Relaxed structures: I41/amd Sn(101) on I41md NbP(103)

5 cells of Sn(101) on 4 of NbP(103), with [10-1] along [010]; the film is strained by +3.9% and +0.3% in the plane and −1.3% along its normal. The learned potential PET-MAD placed the film on the substrate, for up to three pairs of terminations. DFT then relaxed up to 6 Å on each side of the interface, with the rest of the substrate held and the rest of the film rigid, and the same atoms of each slab alone.

The interface (Nb40P40Sn50), relaxed in r2SCAN+rVV10:
130
Lattice="6.6686 0 0 -3.3343 15.1653 0 0 0 38.4" pbc="T T F"
P 0.002 0.336 7.255
P 3.336 0.336 7.255
Nb 1.668 2.211 7.343
Nb 5.003 2.211 7.343
P -1.665 7.918 7.255
P 1.669 7.918 7.255
Nb 0.001 9.793 7.343
Nb 3.336 9.793 7.343
Nb 1.669 5.545 7.748
Nb 5.003 5.545 7.748
Nb 0.002 13.127 7.748
Nb 3.336 13.127 7.748
P 0.002 3.816 8.117
P 3.336 3.816 8.117
P -1.666 11.398 8.117
P 1.669 11.398 8.117
Nb 1.668 0.129 9.348
Nb 5.002 0.129 9.348
Nb 0.001 7.711 9.348
Nb 3.335 7.711 9.348
Nb 1.668 3.344 10.046
Nb 5.002 3.344 10.046
Nb 0.001 10.927 10.046
Nb 3.335 10.927 10.046
P 1.666 5.91 10.113
P 5 5.91 10.113
P -0.001 13.493 10.113
P 3.333 13.493 10.113
P -0.001 1.522 10.692
P 3.333 1.522 10.692
P -1.668 9.105 10.692
P 1.666 9.105 10.692
Nb 0 5.497 11.948
Nb 3.334 5.497 11.948
Nb -1.667 13.08 11.948
Nb 1.667 13.08 11.948
Nb 1.667 1.156 12.575
Nb 5.002 1.156 12.575
P 1.667 3.689 12.579
P 5.002 3.689 12.579
Nb 0 8.739 12.575
Nb 3.334 8.739 12.575
P 0 11.272 12.579
P 3.334 11.272 12.579
P 1.666 6.936 13.211
P 5.001 6.937 13.209
P 0.001 14.524 13.188
P 3.334 14.524 13.187
Nb -0.003 3.302 14.466
Nb 3.332 3.297 14.466
Nb -1.666 10.869 14.46
Nb 1.668 10.867 14.461
P 1.654 1.485 15.06
P 5.008 1.486 15.061
Nb -0.002 6.529 15.1
Nb 3.333 6.526 15.105
P -0.002 9.054 15.099
P 3.339 9.052 15.096
Nb -1.67 14.104 15.052
Nb 1.67 14.105 15.058
P 1.659 4.728 15.729
P 5.001 4.727 15.728
P 0.005 12.299 15.691
P 3.332 12.304 15.695
Nb -0.004 1.064 16.935
Nb 3.327 1.085 16.911
Nb -1.666 8.639 16.987
Nb 1.672 8.623 16.973
P -1.628 14.482 17.501
P 1.619 14.485 17.514
Nb -0.008 4.344 17.608
Nb 3.322 4.355 17.582
P -0.011 6.86 17.616
P 3.354 6.862 17.622
Nb -1.656 11.942 17.562
Nb 1.663 11.946 17.593
P 1.665 2.547 18.123
P 4.978 2.551 18.111
P 3.328 10.192 18.125
P 0.015 10.177 18.151
Sn 3.345 13.761 19.461
Sn -0.015 13.365 19.667
Sn 3.337 1.233 19.942
Sn 4.935 4.948 20.013
Sn 1.606 7.896 19.954
Sn -0.017 1.718 20.086
Sn 1.726 4.979 20.074
Sn -1.718 10.661 20.283
Sn -1.466 7.803 20.368
Sn 1.782 10.769 20.489
Sn 0.176 4.716 22.683
Sn 3.268 7.822 22.758
Sn 3.206 13.891 22.84
Sn 3.234 1.771 22.869
Sn -0.105 10.931 22.916
Sn 0.19 7.788 23.048
Sn 3.722 4.789 23.085
Sn 0.265 13.924 23.129
Sn 0.312 1.723 23.202
Sn 3.543 10.894 23.151
Sn 4.928 1.781 25.431
Sn 1.593 4.814 25.431
Sn 4.928 7.848 25.431
Sn 1.593 10.881 25.431
Sn -1.741 13.914 25.431
Sn 1.913 1.78 25.984
Sn 5.247 4.813 25.984
Sn 1.913 7.846 25.984
Sn -1.422 10.879 25.984
Sn 1.913 13.912 25.984
Sn -0.116 1.782 28.349
Sn 3.219 4.815 28.349
Sn -0.116 7.848 28.349
Sn 3.219 10.881 28.349
Sn -0.116 13.914 28.349
Sn 3.449 1.781 28.659
Sn 0.114 4.814 28.659
Sn 3.449 7.847 28.659
Sn 0.114 10.88 28.659
Sn 3.449 13.913 28.659
Sn 1.506 1.789 31.014
Sn 4.84 4.822 31.014
Sn 1.506 7.855 31.014
Sn -1.829 10.888 31.014
Sn 1.506 13.921 31.014
Sn 5.164 1.79 31.218
Sn 1.83 4.823 31.218
Sn -1.504 7.856 31.218
Sn 1.83 10.889 31.218
Sn -1.504 13.922 31.218

The strained slab of I41/amd Sn(101) alone (Sn50), relaxed in r2SCAN+rVV10:
50
Lattice="6.6686 0 0 -3.3343 15.1653 0 0 0 25.6" pbc="T T F"
Sn 1.631 1.653 7.4
Sn 4.965 4.686 7.399
Sn 1.631 7.719 7.399
Sn -1.704 10.752 7.4
Sn 1.631 13.785 7.4
Sn 5.33 1.656 7.51
Sn 1.995 4.69 7.51
Sn -1.339 7.723 7.511
Sn 1.995 10.756 7.51
Sn -1.339 13.789 7.51
Sn 3.414 1.64 9.876
Sn 0.079 4.673 9.876
Sn 3.412 7.706 9.876
Sn 0.078 10.739 9.876
Sn 3.414 13.772 9.876
Sn 0.295 1.647 10.249
Sn 3.628 4.68 10.249
Sn 0.294 7.713 10.249
Sn 3.628 10.746 10.249
Sn 0.295 13.779 10.25
Sn 4.947 1.649 12.522
Sn 1.612 4.683 12.522
Sn 4.947 7.716 12.522
Sn 1.613 10.749 12.522
Sn -1.722 13.782 12.522
Sn 1.932 1.648 13.075
Sn 5.266 4.681 13.075
Sn 1.932 7.714 13.075
Sn -1.402 10.748 13.075
Sn 1.932 13.781 13.075
Sn -0.096 1.65 15.44
Sn 3.238 4.683 15.44
Sn -0.096 7.716 15.44
Sn 3.238 10.749 15.44
Sn -0.096 13.782 15.44
Sn 3.468 1.649 15.75
Sn 0.134 4.682 15.75
Sn 3.468 7.715 15.75
Sn 0.134 10.749 15.75
Sn 3.468 13.782 15.75
Sn 1.525 1.657 18.105
Sn 4.859 4.69 18.105
Sn 1.525 7.723 18.105
Sn -1.809 10.756 18.105
Sn 1.525 13.789 18.105
Sn 5.183 1.658 18.309
Sn 1.849 4.691 18.309
Sn -1.485 7.724 18.309
Sn 1.849 10.758 18.309
Sn -1.485 13.79 18.309
